Relaxed structures from a DFT study of the reaction PCl3(g) → PCl2* + Cl* (dissociative adsorption; the two halves go to opposite ends of two neighbouring dimers) at whichever two nearby dimer atoms give the lowest path (bare Si and bare Si) on clean Si(001)-2×1

They can include metastable forms and reference structures, such as a clean host or a free molecule. Learned potentials proposed many of the starting structures, and made any amorphous part.

A slab (Cl3H32PSi112), relaxed in r2SCAN+rVV10 with the first 64 atoms held:
148
Lattice="15.3748 0 0 0 15.3748 0 0 0 27.5" pbc="T T F"
H 1.922 0.789 6
H 5.766 0.789 6
H 9.609 0.789 6
H 13.453 0.789 6
H 1.922 3.055 6
H 5.766 3.055 6
H 9.609 3.055 6
H 13.453 3.055 6
H 1.922 4.633 6
H 5.766 4.633 6
H 9.609 4.633 6
H 13.453 4.633 6
H 1.922 6.899 6
H 5.766 6.899 6
H 9.609 6.899 6
H 13.453 6.899 6
H 1.922 8.476 6
H 5.766 8.476 6
H 9.609 8.476 6
H 13.453 8.476 6
H 1.922 10.742 6
H 5.766 10.742 6
H 9.609 10.742 6
H 13.453 10.742 6
H 1.922 12.32 6
H 5.766 12.32 6
H 9.609 12.32 6
H 13.453 12.32 6
H 1.922 14.586 6
H 5.766 14.586 6
H 9.609 14.586 6
H 13.453 14.586 6
Si 1.922 1.922 6.968
Si 5.766 1.922 6.968
Si 9.609 1.922 6.968
Si 13.453 1.922 6.968
Si 1.922 5.766 6.968
Si 5.766 5.766 6.968
Si 9.609 5.766 6.968
Si 13.453 5.766 6.968
Si 1.922 9.609 6.968
Si 5.766 9.609 6.968
Si 9.609 9.609 6.968
Si 13.453 9.609 6.968
Si 1.922 13.453 6.968
Si 5.766 13.453 6.968
Si 9.609 13.453 6.968
Si 13.453 13.453 6.968
Si 0 1.922 8.327
Si 3.844 1.922 8.327
Si 7.687 1.922 8.327
Si 11.531 1.922 8.327
Si 0 5.766 8.327
Si 3.844 5.766 8.327
Si 7.687 5.766 8.327
Si 11.531 5.766 8.327
Si 0 9.609 8.327
Si 3.844 9.609 8.327
Si 7.687 9.609 8.327
Si 11.531 9.609 8.327
Si 0 13.453 8.327
Si 3.844 13.453 8.327
Si 7.687 13.453 8.327
Si 11.531 13.453 8.327
Si 3.86 0 9.689
Si 7.621 -0.001 9.682
Si 11.544 -0.001 9.686
Si 15.31 -0.001 9.681
Si 3.902 3.84 9.677
Si 7.678 3.844 9.688
Si 11.588 3.846 9.691
Si 15.353 3.844 9.687
Si 3.858 7.687 9.684
Si 7.632 7.686 9.679
Si 11.563 7.687 9.678
Si 15.315 7.686 9.685
Si 3.899 11.535 9.675
Si 7.671 11.535 9.682
Si 11.59 11.53 9.687
Si 15.354 11.531 9.685
Si 1.888 0 10.942
Si 1.95 3.844 10.939
Si 1.893 7.687 10.948
Si 9.595 7.683 10.924
Si 1.949 11.531 10.938
Si 9.632 11.534 10.949
Si 9.573 15.372 10.942
Si 9.638 3.855 10.968
Si 5.739 0 11.147
Si 5.792 3.827 11.125
Si 5.742 7.686 11.13
Si 13.433 7.685 11.148
Si 5.787 11.55 11.122
Si 13.479 11.524 11.147
Si 13.424 15.372 11.141
Si 13.478 3.851 11.151
Si 9.641 9.598 12.24
Si 1.92 1.923 12.267
Si 9.604 1.915 12.273
Si 1.929 5.762 12.272
Si 9.656 5.79 12.283
Si 1.926 9.613 12.272
Si 1.921 13.452 12.266
Si 9.609 13.455 12.283
Si 13.458 1.919 12.547
Si 5.753 5.747 12.517
Si 5.744 9.628 12.509
Si 13.456 13.45 12.55
Si 5.767 1.92 12.559
Si 13.453 5.77 12.572
Si 13.452 9.604 12.561
Si 5.765 13.454 12.558
Si 7.783 5.782 13.744
Si 7.781 9.598 13.714
Si 0.106 1.815 13.806
Si 7.796 1.798 13.82
Si 3.734 2.027 13.805
Si 11.429 2.007 13.794
Si 3.752 5.635 13.795
Si 11.426 5.706 13.84
Si 0.116 5.868 13.81
Si 0.112 9.504 13.809
Si 3.748 9.74 13.794
Si 11.404 9.666 13.781
Si 3.733 13.347 13.806
Si 11.433 13.343 13.813
Si 0.107 13.556 13.804
Si 7.791 13.574 13.825
Si 2.84 0 14.536
Si 0.997 3.839 14.545
Si 8.731 3.802 14.543
Si 2.915 7.686 14.499
Si 0.996 11.531 14.545
Si 8.725 11.568 14.534
Si 10.548 15.364 14.554
Si 8.425 7.701 14.943
Si 10.821 7.705 14.959
Si 10.937 3.831 15.234
Si 0.712 7.687 15.221
Si 10.935 11.502 15.236
Si 8.322 -0.001 15.285
Si 3.225 3.837 15.273
Si 3.223 11.536 15.274
Si 0.617 15.372 15.264
Cl 7.627 7.747 16.863
Cl 13.382 8.121 16.926
P 11.307 8.135 17.162
Cl 10.963 6.267 17.985

A slab (Cl3H32PSi112), relaxed in r2SCAN+rVV10 with the first 64 atoms held:
148
Lattice="15.3748 0 0 0 15.3748 0 0 0 27.5" pbc="T T F"
H 1.922 0.789 6
H 5.766 0.789 6
H 9.609 0.789 6
H 13.453 0.789 6
H 1.922 3.055 6
H 5.766 3.055 6
H 9.609 3.055 6
H 13.453 3.055 6
H 1.922 4.633 6
H 5.766 4.633 6
H 9.609 4.633 6
H 13.453 4.633 6
H 1.922 6.899 6
H 5.766 6.899 6
H 9.609 6.899 6
H 13.453 6.899 6
H 1.922 8.476 6
H 5.766 8.476 6
H 9.609 8.476 6
H 13.453 8.476 6
H 1.922 10.742 6
H 5.766 10.742 6
H 9.609 10.742 6
H 13.453 10.742 6
H 1.922 12.32 6
H 5.766 12.32 6
H 9.609 12.32 6
H 13.453 12.32 6
H 1.922 14.586 6
H 5.766 14.586 6
H 9.609 14.586 6
H 13.453 14.586 6
Si 1.922 1.922 6.968
Si 5.766 1.922 6.968
Si 9.609 1.922 6.968
Si 13.453 1.922 6.968
Si 1.922 5.766 6.968
Si 5.766 5.766 6.968
Si 9.609 5.766 6.968
Si 13.453 5.766 6.968
Si 1.922 9.609 6.968
Si 5.766 9.609 6.968
Si 9.609 9.609 6.968
Si 13.453 9.609 6.968
Si 1.922 13.453 6.968
Si 5.766 13.453 6.968
Si 9.609 13.453 6.968
Si 13.453 13.453 6.968
Si 0 1.922 8.327
Si 3.844 1.922 8.327
Si 7.687 1.922 8.327
Si 11.531 1.922 8.327
Si 0 5.766 8.327
Si 3.844 5.766 8.327
Si 7.687 5.766 8.327
Si 11.531 5.766 8.327
Si 0 9.609 8.327
Si 3.844 9.609 8.327
Si 7.687 9.609 8.327
Si 11.531 9.609 8.327
Si 0 13.453 8.327
Si 3.844 13.453 8.327
Si 7.687 13.453 8.327
Si 11.531 13.453 8.327
Si 3.859 0 9.688
Si 7.621 0.001 9.681
Si 11.545 0.001 9.687
Si 15.31 0.001 9.682
Si 3.898 3.84 9.675
Si 7.671 3.84 9.681
Si 11.59 3.844 9.687
Si 15.353 3.843 9.686
Si 3.857 7.688 9.684
Si 7.632 7.689 9.679
Si 11.563 7.688 9.679
Si 15.315 7.688 9.685
Si 3.901 11.534 9.677
Si 7.679 11.531 9.688
Si 11.589 11.529 9.692
Si 15.353 11.531 9.688
Si 1.888 0 10.942
Si 9.573 0.003 10.941
Si 1.948 3.844 10.938
Si 9.633 3.842 10.949
Si 1.893 7.688 10.948
Si 9.595 7.692 10.924
Si 1.95 11.531 10.939
Si 9.638 11.521 10.968
Si 5.738 0 11.145
Si 13.425 0.002 11.143
Si 5.787 3.826 11.119
Si 13.479 3.849 11.149
Si 5.742 7.688 11.129
Si 13.433 7.689 11.149
Si 5.791 11.546 11.123
Si 13.477 11.525 11.153
Si 9.641 5.777 12.241
Si 1.921 1.924 12.266
Si 9.607 1.92 12.28
Si 1.925 5.762 12.272
Si 1.93 9.613 12.273
Si 9.656 9.585 12.282
Si 1.922 13.452 12.268
Si 9.603 13.46 12.275
Si 5.744 5.746 12.507
Si 5.751 9.627 12.516
Si 5.765 1.921 12.554
Si 13.456 1.923 12.554
Si 13.452 5.77 12.561
Si 13.453 9.605 12.573
Si 5.767 13.454 12.554
Si 13.459 13.456 12.551
Si 7.781 5.776 13.714
Si 7.781 9.591 13.742
Si 0.11 1.815 13.807
Si 7.789 1.802 13.821
Si 3.735 2.031 13.803
Si 11.429 2.027 13.812
Si 3.749 5.637 13.793
Si 11.404 5.708 13.783
Si 0.112 5.868 13.809
Si 0.117 9.506 13.811
Si 3.752 9.741 13.796
Si 11.425 9.668 13.839
Si 3.737 13.346 13.804
Si 11.427 13.369 13.797
Si 0.111 13.56 13.808
Si 7.791 13.575 13.818
Si 2.854 0.001 14.537
Si 0.998 3.841 14.545
Si 8.722 3.806 14.536
Si 2.916 7.689 14.501
Si 1.001 11.534 14.547
Si 8.723 11.572 14.543
Si 10.532 0.009 14.552
Si 8.422 7.673 14.943
Si 10.819 7.67 14.96
Si 10.932 3.87 15.234
Si 0.713 7.686 15.22
Si 10.93 11.542 15.23
Si 0.632 0 15.265
Si 8.306 0.001 15.286
Si 3.226 3.84 15.273
Si 3.229 11.538 15.275
Cl 13.384 7.301 16.928
Cl 7.617 7.627 16.86
P 11.31 7.253 17.165
Cl 10.929 9.116 17.982
